Relaxed structures from a DFT study of these cases:
- Mg on Ti's site in Al3Ti (I4/mmm)
- Mg on Al's site in Al3Ti (I4/mmm)

They can include metastable forms and reference structures, such as a clean host or a free molecule. Learned potentials proposed many of the starting structures, and made any amorphous part.

A periodic cell (Al192MgTi63), relaxed in r2SCAN:
256
Lattice="0 0 17.1116 0 15.3065 8.5558 -15.3065 0 8.5558" pbc="T T T"
Mg 0 0 0
Al -1.975 0 2.166
Al 0 1.975 2.166
Al 0 0 4.246
Al -7.653 0 4.278
Al -3.837 0 4.287
Ti -1.91 1.91 4.264
Al -3.828 3.828 4.285
Al 0 3.837 4.287
Al 0 7.653 4.278
Al -9.567 0 6.417
Al -5.742 0 6.418
Al -1.912 0 6.413
Al -7.653 1.914 6.417
Al -3.826 1.911 6.416
Al 0 1.912 6.413
Al -5.74 3.827 6.416
Al -1.911 3.826 6.416
Al -3.827 5.74 6.416
Al 0 5.742 6.418
Al -1.914 7.653 6.417
Al 0 9.567 6.417
Ti -11.477 0 8.556
Ti -7.649 0 8.556
Ti -3.826 0 8.556
Ti 0 0 8.556
Al -9.564 1.915 8.556
Al -5.739 1.914 8.556
Al -1.911 1.911 8.556
Al -13.352 1.955 8.556
Ti -11.46 3.846 8.556
Ti -7.652 3.828 8.556
Ti -3.824 3.824 8.556
Ti 0 3.826 8.556
Al -9.559 5.748 8.556
Al -5.739 5.739 8.556
Al -1.914 5.739 8.556
Ti 0 7.649 8.556
Ti -7.653 7.653 8.556
Ti -3.828 7.652 8.556
Al -5.748 9.559 8.556
Al -1.915 9.564 8.556
Ti -3.846 11.46 8.556
Ti 0 11.477 8.556
Al -1.955 13.352 8.556
Al -13.331 0 10.721
Al -9.567 0 10.694
Al -5.742 0 10.694
Al -1.912 0 10.699
Al -11.465 1.93 10.695
Al -7.653 1.914 10.694
Al -3.826 1.911 10.696
Al 0 1.912 10.699
Al -13.376 3.842 10.695
Al -9.558 3.834 10.696
Al -5.74 3.827 10.695
Al -1.911 3.826 10.696
Al -11.472 5.749 10.696
Al -7.651 5.742 10.695
Al -3.827 5.74 10.695
Al 0 5.742 10.694
Al -9.564 7.655 10.695
Al -5.742 7.651 10.695
Al -1.914 7.653 10.694
Al -7.655 9.564 10.695
Al -3.834 9.558 10.696
Al 0 9.567 10.694
Al -5.749 11.472 10.696
Al -1.93 11.465 10.695
Al 0 13.331 10.721
Al -3.842 13.376 10.695
Al -11.47 0 12.843
Al -7.653 0 12.834
Al -3.837 0 12.824
Ti -13.396 1.91 12.82
Ti -9.561 1.916 12.835
Ti -5.746 1.916 12.832
Ti -1.91 1.91 12.848
Al -11.478 3.828 12.84
Al -7.653 3.83 12.834
Al -3.828 3.828 12.827
Al 0 3.837 12.824
Ti -13.39 5.746 12.835
Ti -9.564 5.742 12.835
Ti -5.742 5.742 12.832
Ti -1.916 5.746 12.832
Al -11.477 7.653 12.834
Al -7.653 7.653 12.834
Al -3.83 7.653 12.834
Al 0 7.653 12.834
Ti -13.39 9.561 12.832
Ti -9.564 9.564 12.832
Ti -5.742 9.564 12.835
Ti -1.916 9.561 12.835
Al -7.653 11.477 12.834
Al -3.828 11.478 12.84
Al 0 11.47 12.843
Ti -9.561 13.39 12.832
Ti -5.746 13.39 12.835
Ti -1.91 13.396 12.82
Al 0 0 12.866
Al -1.975 0 14.946
Al 0 1.975 14.946
Al -13.395 0 14.968
Al -9.564 0 14.974
Al -5.739 0 14.973
Al -11.48 1.911 14.971
Al -7.654 1.914 14.973
Al -3.842 1.93 14.973
Al -13.396 3.826 14.971
Al -9.567 3.827 14.972
Al -5.749 3.834 14.971
Al -1.93 3.842 14.973
Al -11.479 5.74 14.972
Al -7.655 5.742 14.972
Al -3.834 5.749 14.971
Al 0 5.739 14.973
Al -13.392 7.653 14.973
Al -9.564 7.651 14.972
Al -5.742 7.655 14.972
Al -1.914 7.654 14.973
Al -11.472 9.558 14.971
Al -7.651 9.564 14.972
Al -3.827 9.567 14.972
Al 0 9.564 14.974
Al -13.376 11.465 14.973
Al -9.558 11.472 14.971
Al -5.74 11.479 14.972
Al -1.911 11.48 14.971
Al -11.465 13.376 14.973
Al -7.653 13.392 14.973
Al -3.826 13.396 14.971
Al 0 13.395 14.968
Ti -11.48 0 17.112
Ti -7.658 0 17.112
Ti -3.829 0 17.112
Al -13.395 1.911 17.112
Al -9.568 1.914 17.112
Al -5.742 1.915 17.112
Al -1.955 1.955 17.112
Ti -11.482 3.824 17.112
Ti -7.655 3.828 17.112
Ti -3.846 3.846 17.112
Ti 0 3.829 17.112
Al -13.393 5.739 17.112
Al -9.568 5.739 17.112
Al -5.748 5.748 17.112
Al -1.915 5.742 17.112
Ti -11.479 7.652 17.112
Ti -7.653 7.653 17.112
Ti -3.828 7.655 17.112
Ti 0 7.658 17.112
Al -13.392 9.564 17.112
Al -9.559 9.559 17.112
Al -5.739 9.568 17.112
Al -1.914 9.568 17.112
Ti -11.46 11.46 17.112
Ti -7.652 11.479 17.112
Ti -3.824 11.482 17.112
Ti 0 11.48 17.112
Al -13.352 13.352 17.112
Al -9.564 13.392 17.112
Al -5.739 13.393 17.112
Al -1.911 13.395 17.112
Al -9.564 0 19.25
Al 0 9.564 19.25
Al -13.395 0 19.255
Al -5.739 0 19.25
Al -11.48 1.911 19.252
Al -7.654 1.914 19.25
Al -3.842 1.93 19.25
Al -13.396 3.826 19.252
Al -9.567 3.827 19.251
Al -5.749 3.834 19.252
Al -1.93 3.842 19.25
Al -11.479 5.74 19.251
Al -7.655 5.742 19.251
Al -3.834 5.749 19.252
Al 0 5.739 19.25
Al -13.392 7.653 19.25
Al -9.564 7.651 19.251
Al -5.742 7.655 19.251
Al -1.914 7.654 19.25
Al -11.472 9.558 19.252
Al -7.651 9.564 19.251
Al -3.827 9.567 19.251
Al -13.376 11.465 19.25
Al -9.558 11.472 19.252
Al -5.74 11.479 19.251
Al -1.911 11.48 19.252
Al -11.465 13.376 19.25
Al -7.653 13.392 19.25
Al -3.826 13.396 19.252
Al 0 13.395 19.255
Al -11.47 0 21.38
Ti -13.396 1.91 21.403
Ti -9.561 1.916 21.388
Ti -5.746 1.916 21.391
Al -11.478 3.828 21.383
Al -7.653 3.83 21.39
Ti -13.39 5.746 21.388
Ti -9.564 5.742 21.388
Ti -5.742 5.742 21.391
Ti -1.916 5.746 21.391
Al -11.477 7.653 21.39
Al -7.653 7.653 21.39
Al -3.83 7.653 21.39
Ti -13.39 9.561 21.391
Ti -9.564 9.564 21.391
Ti -5.742 9.564 21.388
Ti -1.916 9.561 21.388
Al -11.478 11.478 21.396
Al -7.653 11.477 21.39
Al -3.828 11.478 21.383
Al 0 11.47 21.38
Ti -13.396 13.396 21.376
Ti -9.561 13.39 21.391
Ti -5.746 13.39 21.388
Ti -1.91 13.396 21.403
Al -13.331 0 23.502
Al -11.465 1.93 23.529
Al -13.376 3.842 23.529
Al -9.558 3.834 23.527
Al -11.472 5.749 23.527
Al -7.651 5.742 23.528
Al -13.392 7.654 23.529
Al -9.564 7.655 23.528
Al -5.742 7.651 23.528
Al -11.479 9.567 23.528
Al -7.655 9.564 23.528
Al -3.834 9.558 23.527
Al -13.396 11.48 23.527
Al -9.567 11.479 23.528
Al -5.749 11.472 23.527
Al -1.93 11.465 23.529
Al 0 13.331 23.502
Al -11.48 13.396 23.527
Al -7.654 13.392 23.529
Al -3.842 13.376 23.529
Al -13.392 5.742 25.667
Ti -11.479 7.655 25.667
Al -13.393 9.568 25.667
Al -9.568 9.568 25.667
Ti -11.482 11.482 25.667
Ti -7.655 11.479 25.667
Al -13.395 13.395 25.667
Al -9.568 13.393 25.667
Al -5.742 13.392 25.667
Al -13.392 7.654 27.806
Al -11.479 9.567 27.807
Al -13.396 11.48 27.808
Al -9.567 11.479 27.807
Al -11.48 13.396 27.808
Al -7.654 13.392 27.806
Al -11.478 11.478 29.939
Ti -13.396 13.396 29.959

A periodic cell (Al191MgTi64), relaxed in r2SCAN:
256
Lattice="0 0 17.1116 0 15.3065 8.5558 -15.3065 0 8.5558" pbc="T T T"
Al -1.913 0.014 2.14
Al -7.654 0.001 4.278
Al -3.828 0.001 4.274
Al 0.001 0.001 4.274
Ti -5.743 1.916 4.281
Ti -1.913 1.916 4.279
Al -3.827 3.828 4.278
Al 0.001 3.828 4.278
Ti -1.913 5.74 4.278
Al 0.001 7.652 4.278
Al -9.567 0 6.417
Al -5.74 0 6.417
Al -1.913 0 6.416
Al -7.654 1.913 6.417
Al -3.827 1.914 6.417
Al 0 1.914 6.417
Al -5.74 3.827 6.417
Al -1.913 3.827 6.417
Al -3.827 5.74 6.417
Al 0 5.74 6.417
Al -1.913 7.651 6.415
Ti -11.483 0 8.556
Ti -7.655 0 8.556
Ti -3.826 0 8.556
Ti 0 0 8.556
Ti -15.252 0.054 8.556
Al -13.372 1.934 8.556
Al -9.566 1.914 8.556
Al -5.74 1.913 8.556
Al -1.913 1.914 8.556
Ti -11.473 3.833 8.556
Ti -7.653 3.827 8.556
Ti -3.827 3.828 8.556
Ti 0 3.828 8.556
Al -9.567 5.74 8.556
Al -5.741 5.739 8.556
Al -1.913 5.741 8.556
Ti -7.66 7.646 8.556
Ti -3.826 7.656 8.556
Ti 0 7.656 8.556
Al -5.761 9.546 8.556
Al -1.913 9.578 8.556
Ti -3.881 11.426 8.556
Mg -1.913 13.393 8.556
Al -13.385 0.007 10.697
Al -9.567 0 10.695
Al -5.74 0 10.695
Al -1.913 0 10.696
Al -15.3 1.922 10.697
Al -11.475 1.918 10.698
Al -7.654 1.913 10.694
Al -3.827 1.914 10.695
Al 0 1.914 10.695
Al -13.389 3.831 10.698
Al -9.566 3.828 10.695
Al -5.74 3.827 10.694
Al -1.913 3.827 10.695
Al -11.479 5.741 10.695
Al -7.654 5.739 10.695
Al -3.827 5.74 10.695
Al 0 5.74 10.695
Al -5.744 7.648 10.698
Al -9.567 7.652 10.695
Al -1.913 7.651 10.696
Al -7.658 9.562 10.698
Al -3.833 9.558 10.697
Al -5.748 11.473 10.697
Al -1.913 11.466 10.696
Al -3.841 13.393 10.696
Al -11.479 0.001 12.833
Al -7.654 0.001 12.834
Al -3.828 0.001 12.837
Al 0.001 0.001 12.837
Ti -13.39 1.916 12.837
Ti -9.567 1.914 12.834
Ti -5.743 1.916 12.831
Ti -1.913 1.916 12.833
Al -11.478 3.828 12.835
Al -7.655 3.828 12.832
Al -3.827 3.828 12.834
Al 0.001 3.828 12.834
Ti -13.392 5.74 12.834
Ti -9.567 5.74 12.834
Ti -5.741 5.74 12.834
Ti -1.913 5.74 12.834
Al -11.478 7.652 12.832
Al -7.655 7.652 12.835
Al -3.827 7.652 12.833
Al 0.001 7.652 12.833
Ti -13.39 9.563 12.831
Ti -9.567 9.565 12.834
Ti -5.743 9.563 12.837
Ti -1.913 9.564 12.834
Al -11.479 11.479 12.834
Al -7.654 11.479 12.833
Al -3.828 11.479 12.83
Al 0.001 11.479 12.83
Ti -9.567 13.393 12.834
Ti -5.742 13.393 12.834
Ti -1.913 13.393 12.827
Al -13.393 0 14.973
Al -9.566 0 14.972
Al -5.748 0.007 14.97
Al -1.913 0.014 14.972
Al -11.48 1.913 14.973
Al -7.658 1.918 14.97
Al -3.833 1.922 14.97
Al -13.393 3.827 14.973
Al -9.567 3.828 14.972
Al -5.744 3.831 14.97
Al -1.913 3.828 14.971
Al -11.479 5.739 14.972
Al -7.654 5.741 14.972
Al -3.827 5.74 14.972
Al 0 5.74 14.972
Al -13.389 7.648 14.97
Al -9.566 7.652 14.972
Al -5.74 7.653 14.973
Al -1.913 7.653 14.973
Al -15.3 9.558 14.97
Al -11.475 9.562 14.97
Al -7.654 9.567 14.973
Al -3.827 9.566 14.973
Al 0 9.566 14.973
Al -13.385 11.473 14.97
Al -9.567 11.48 14.972
Al -5.74 11.48 14.973
Al -1.913 11.48 14.972
Al -11.478 13.393 14.971
Al -7.654 13.393 14.973
Al -3.826 13.393 14.972
Al 0 13.393 14.972
Ti -11.478 0 17.112
Ti -7.65 0 17.112
Ti -3.881 0.054 17.112
Al -13.393 1.913 17.112
Al -9.567 1.914 17.112
Al -5.761 1.934 17.112
Al -1.913 1.902 17.112
Ti -11.48 3.827 17.112
Ti -7.66 3.833 17.112
Ti -3.826 3.823 17.112
Ti 0 3.823 17.112
Al -13.393 5.739 17.112
Al -9.567 5.74 17.112
Al -5.741 5.741 17.112
Al -1.913 5.739 17.112
Ti -11.473 7.646 17.112
Ti -7.653 7.653 17.112
Ti -3.827 7.652 17.112
Ti 0 7.652 17.112
Al -13.372 9.546 17.112
Al -9.566 9.566 17.112
Al -5.74 9.567 17.112
Al -1.913 9.566 17.112
Ti -15.252 11.426 17.112
Ti -11.483 11.48 17.112
Ti -7.655 11.48 17.112
Ti -3.826 11.48 17.112
Ti 0 11.48 17.112
Al -13.405 13.393 17.112
Al -9.568 13.393 17.112
Al -5.74 13.393 17.112
Al -1.913 13.393 17.112
Al -13.393 0 19.25
Al -9.566 0 19.251
Al -5.748 0.007 19.253
Al -11.48 1.913 19.25
Al -7.658 1.918 19.253
Al -3.833 1.922 19.253
Al -13.393 3.827 19.25
Al -9.567 3.828 19.251
Al -5.744 3.831 19.253
Al -1.913 3.828 19.252
Al -11.479 5.739 19.251
Al -7.654 5.741 19.251
Al -3.827 5.74 19.251
Al 0 5.74 19.251
Al -13.389 7.648 19.253
Al -9.566 7.652 19.251
Al -5.74 7.653 19.25
Al -1.913 7.653 19.25
Al -15.3 9.558 19.253
Al -11.475 9.562 19.253
Al -7.654 9.567 19.25
Al -3.827 9.566 19.25
Al 0 9.566 19.25
Al -13.385 11.473 19.253
Al -9.567 11.48 19.251
Al -5.74 11.48 19.25
Al -1.913 11.48 19.252
Al -15.292 13.393 19.252
Al -11.478 13.393 19.252
Al -7.654 13.393 19.25
Al -3.826 13.393 19.252
Al 0 13.393 19.252
Al -11.479 0.001 21.39
Ti -13.39 1.916 21.387
Ti -9.567 1.914 21.39
Al -11.478 3.828 21.388
Al -7.655 3.828 21.391
Ti -13.392 5.74 21.39
Ti -9.567 5.74 21.39
Ti -5.741 5.74 21.39
Al -11.478 7.652 21.391
Al -7.655 7.652 21.388
Al -3.827 7.652 21.39
Ti -13.39 9.563 21.392
Ti -9.567 9.565 21.39
Ti -5.743 9.563 21.387
Ti -1.913 9.564 21.389
Al -11.479 11.479 21.389
Al -7.654 11.479 21.39
Al -3.828 11.479 21.393
Al 0.001 11.479 21.393
Ti -13.391 13.393 21.39
Ti -9.567 13.393 21.39
Ti -5.742 13.393 21.389
Ti -1.913 13.393 21.396
Al -13.385 0.007 23.526
Al -15.3 1.922 23.526
Al -11.475 1.918 23.526
Al -13.389 3.831 23.526
Al -9.566 3.828 23.528
Al -11.479 5.741 23.528
Al -7.654 5.739 23.528
Al -5.744 7.648 23.526
Al -13.393 7.653 23.529
Al -9.567 7.652 23.528
Al -11.48 9.567 23.529
Al -7.658 9.562 23.526
Al -3.833 9.558 23.526
Al -13.393 11.48 23.529
Al -9.566 11.48 23.528
Al -5.748 11.473 23.526
Al -1.913 11.466 23.527
Al -11.479 13.393 23.529
Al -7.655 13.393 23.527
Al -3.841 13.393 23.527
Al -13.393 5.741 25.667
Ti -11.48 7.653 25.667
Al -13.393 9.567 25.667
Al -9.567 9.566 25.667
Ti -11.478 11.48 25.667
Ti -7.65 11.48 25.667
Al -13.393 13.393 25.667
Al -9.565 13.393 25.667
Al -5.728 13.393 25.667
Al -13.393 7.653 27.806
Al -11.48 9.567 27.806
Al -13.393 11.48 27.806
Al -9.566 11.48 27.807
Al -11.479 13.393 27.806
Al -7.655 13.393 27.808
Ti -13.391 13.393 29.945
Al -15.292 13.393 32.083

A periodic cell (Al191MgTi64), relaxed in r2SCAN:
256
Lattice="0 0 17.1116 0 15.3065 8.5558 -15.3065 0 8.5558" pbc="T T T"
Al -1.913 0.003 2.142
Al 0.001 1.914 2.14
Al -7.655 0.001 4.279
Al -3.827 0.002 4.278
Al 0 0.002 4.278
Ti -5.741 1.914 4.278
Ti -1.913 1.916 4.279
Al -3.827 3.827 4.278
Al 0 3.827 4.278
Al -9.567 0 6.417
Al -5.741 0.001 6.417
Al -1.913 0.002 6.416
Al -7.654 1.914 6.417
Al -3.827 1.915 6.416
Al 0 1.915 6.416
Al -5.74 3.827 6.416
Al -1.913 3.828 6.416
Al -3.826 5.741 6.416
Al -0.001 5.741 6.416
Al -1.913 7.668 6.415
Ti -15.304 0.006 8.561
Ti -11.475 0.004 8.557
Ti -7.654 0.001 8.555
Ti -3.828 0.002 8.553
Ti 0.001 0.002 8.553
Al -13.391 1.915 8.556
Al -9.565 1.915 8.556
Al -5.741 1.915 8.554
Al -1.913 1.915 8.555
Ti -11.479 3.826 8.556
Ti -7.654 3.827 8.556
Ti -3.827 3.828 8.555
Ti 0 3.828 8.555
Al -9.568 5.738 8.556
Al -5.742 5.739 8.556
Al -1.913 5.74 8.554
Ti -7.658 7.649 8.557
Ti -3.829 7.647 8.561
Al -5.748 9.558 8.562
Al -1.913 9.569 8.561
Ti -3.859 11.48 8.587
Al -1.913 13.391 8.561
Al -13.391 0.002 10.698
Al -9.566 0.001 10.695
Al -5.742 0.002 10.692
Al -1.913 0.006 10.687
Al -11.478 1.914 10.696
Al -7.654 1.915 10.694
Al -3.829 1.917 10.692
Al -13.392 3.826 10.695
Al -9.567 3.827 10.695
Al -5.741 3.827 10.695
Al -1.913 3.827 10.694
Al -11.479 5.738 10.694
Al -7.655 5.739 10.696
Al -3.827 5.739 10.696
Al 0.001 5.739 10.696
Al -9.567 7.652 10.695
Al -5.742 7.651 10.698
Al -1.913 7.65 10.698
Al -7.657 9.565 10.698
Al -3.828 9.565 10.699
Al 0.001 9.565 10.699
Al -5.746 11.48 10.702
Al -1.913 11.48 10.704
Al -3.828 13.395 10.699
Al 0.001 13.395 10.699
Al -11.478 0.001 12.835
Al -7.654 0.002 12.833
Al -3.836 0.008 12.828
Ti -13.392 1.914 12.834
Ti -9.566 1.914 12.834
Ti -5.744 1.918 12.832
Ti -1.913 1.912 12.832
Al -11.478 3.825 12.833
Al -7.655 3.828 12.833
Al -3.827 3.826 12.834
Al 0 3.826 12.834
Ti -13.389 5.736 12.832
Ti -9.567 5.739 12.834
Ti -5.741 5.739 12.834
Ti -1.913 5.738 12.835
Al -15.298 7.646 12.828
Al -11.479 7.651 12.833
Al -7.655 7.652 12.835
Al -3.827 7.651 12.834
Al 0 7.651 12.834
Ti -13.387 9.564 12.829
Ti -9.568 9.566 12.834
Ti -5.742 9.565 12.836
Ti -1.913 9.565 12.838
Al -11.48 11.48 12.835
Al -7.655 11.48 12.835
Al -3.827 11.48 12.837
Al 0 11.48 12.837
Ti -9.568 13.394 12.834
Ti -5.742 13.394 12.836
Ti -1.913 13.395 12.838
Al -13.392 0.001 14.973
Al -9.566 0 14.973
Al -5.747 0.007 14.973
Al -11.479 1.914 14.973
Al -7.656 1.916 14.973
Al -3.826 1.912 14.972
Al -0.001 1.912 14.972
Al -13.393 3.827 14.972
Al -9.567 3.827 14.973
Al -5.74 3.826 14.972
Al -1.913 3.825 14.972
Al -11.477 5.737 14.973
Al -7.654 5.739 14.973
Al -3.827 5.739 14.972
Al 0 5.739 14.972
Al -13.387 7.647 14.973
Al -9.567 7.653 14.973
Al -5.741 7.652 14.973
Al -1.913 7.652 14.972
Al -15.28 9.54 14.973
Al -11.481 9.567 14.974
Al -7.655 9.566 14.973
Al -3.827 9.566 14.973
Al 0.001 9.566 14.973
Al -13.408 11.48 14.974
Al -9.568 11.48 14.974
Al -5.741 11.48 14.973
Al -1.913 11.48 14.973
Al -11.481 13.392 14.974
Al -7.655 13.393 14.973
Al -3.827 13.394 14.973
Al 0.001 13.394 14.973
Ti -11.479 0.001 17.111
Ti -7.658 0.004 17.113
Ti -3.829 0.006 17.116
Al -13.392 1.915 17.11
Al -9.568 1.915 17.112
Al -5.742 1.915 17.112
Al -1.913 1.913 17.11
Ti -11.479 3.827 17.111
Ti -7.654 3.826 17.111
Ti -3.827 3.825 17.111
Ti 0 3.825 17.111
Al -13.391 5.739 17.112
Al -9.565 5.738 17.112
Al -5.741 5.738 17.11
Al -1.913 5.738 17.111
Ti -15.304 7.647 17.116
Ti -11.475 7.649 17.113
Ti -7.654 7.652 17.111
Ti -3.828 7.651 17.109
Ti 0.001 7.651 17.109
Al -13.385 9.558 17.118
Al -9.567 9.566 17.112
Al -5.742 9.566 17.111
Al -1.913 9.566 17.109
Ti -15.274 11.48 17.143
Ti -11.482 11.48 17.113
Ti -7.655 11.48 17.111
Ti -3.828 11.48 17.108
Al -13.385 13.402 17.118
Al -9.567 13.394 17.112
Al -5.742 13.393 17.111
Al -1.913 13.394 17.109
Al -13.391 0.002 19.248
Al -15.304 1.917 19.248
Al -11.479 1.915 19.25
Al -1.913 3.826 19.25
Al -7.654 5.738 19.25
Al -3.829 5.736 19.248
Al -1.913 7.647 19.243
Al -5.742 7.651 19.248
Al -7.654 9.566 19.249
Al -3.828 9.565 19.246
Al -5.743 11.48 19.247
Al -1.913 11.48 19.241
Al -7.654 13.394 19.249
Al -3.828 13.395 19.246
Al -9.567 0.001 19.251
Al -5.742 0.002 19.254
Al -7.655 1.914 19.251
Al -3.827 1.914 19.252
Al -13.392 3.827 19.251
Al -9.567 3.827 19.251
Al -5.741 3.826 19.251
Al -11.478 5.739 19.251
Al -13.391 7.651 19.254
Al -9.566 7.652 19.251
Al -11.476 9.565 19.254
Al -13.387 11.48 19.258
Al -9.566 11.48 19.251
Al -11.476 13.395 19.254
Al -15.298 0.008 21.383
Al -11.479 0.002 21.389
Ti -13.389 1.918 21.388
Ti -9.567 1.914 21.39
Al -11.478 3.828 21.389
Al -7.655 3.825 21.389
Ti -13.392 5.739 21.39
Ti -9.566 5.739 21.39
Ti -5.744 5.736 21.388
Ti -1.913 5.742 21.388
Al -3.836 7.646 21.383
Al -11.478 7.652 21.391
Al -7.654 7.651 21.389
Ti -1.913 9.534 21.359
Ti -13.391 9.565 21.392
Ti -9.565 9.566 21.39
Ti -5.746 9.564 21.385
Al -11.478 11.48 21.39
Al -7.653 11.48 21.391
Al -3.824 11.48 21.384
Al -0.002 11.48 21.384
Ti -13.391 13.394 21.392
Ti -9.565 13.394 21.39
Ti -5.746 13.396 21.385
Ti -1.913 13.425 21.359
Al -13.387 0.007 23.528
Al -11.477 1.916 23.528
Al -13.393 3.826 23.528
Al -9.567 3.827 23.528
Al -11.479 5.739 23.528
Al -7.656 5.737 23.528
Al -5.747 7.647 23.528
Al -13.392 7.652 23.528
Al -9.566 7.653 23.529
Al -3.853 9.54 23.528
Al -11.478 9.566 23.529
Al -7.652 9.567 23.529
Al -13.392 11.48 23.529
Al -9.565 11.48 23.53
Al -5.725 11.48 23.53
Mg -1.913 11.48 23.528
Al -11.478 13.393 23.529
Al -7.652 13.392 23.529
Al -3.853 13.42 23.528
Al -1.913 15.292 23.527
Al -13.392 5.738 25.666
Ti -11.479 7.652 25.667
Al -13.391 9.566 25.667
Al -9.566 9.566 25.667
Ti -15.305 11.48 25.664
Ti -11.478 11.48 25.667
Ti -7.651 11.48 25.669
Al -13.391 13.393 25.667
Al -9.566 13.394 25.667
Al -5.748 13.402 25.673
Al -15.304 5.736 27.803
Al -13.391 7.651 27.803
Al -15.305 9.565 27.802
Al -11.479 9.566 27.805
Al -13.39 11.48 27.803
Al -9.567 11.48 27.807
Al -15.305 13.395 27.802
Al -11.479 13.394 27.805
Al -7.657 13.395 27.809
Ti -13.387 13.396 29.94
Al -15.28 13.42 32.084
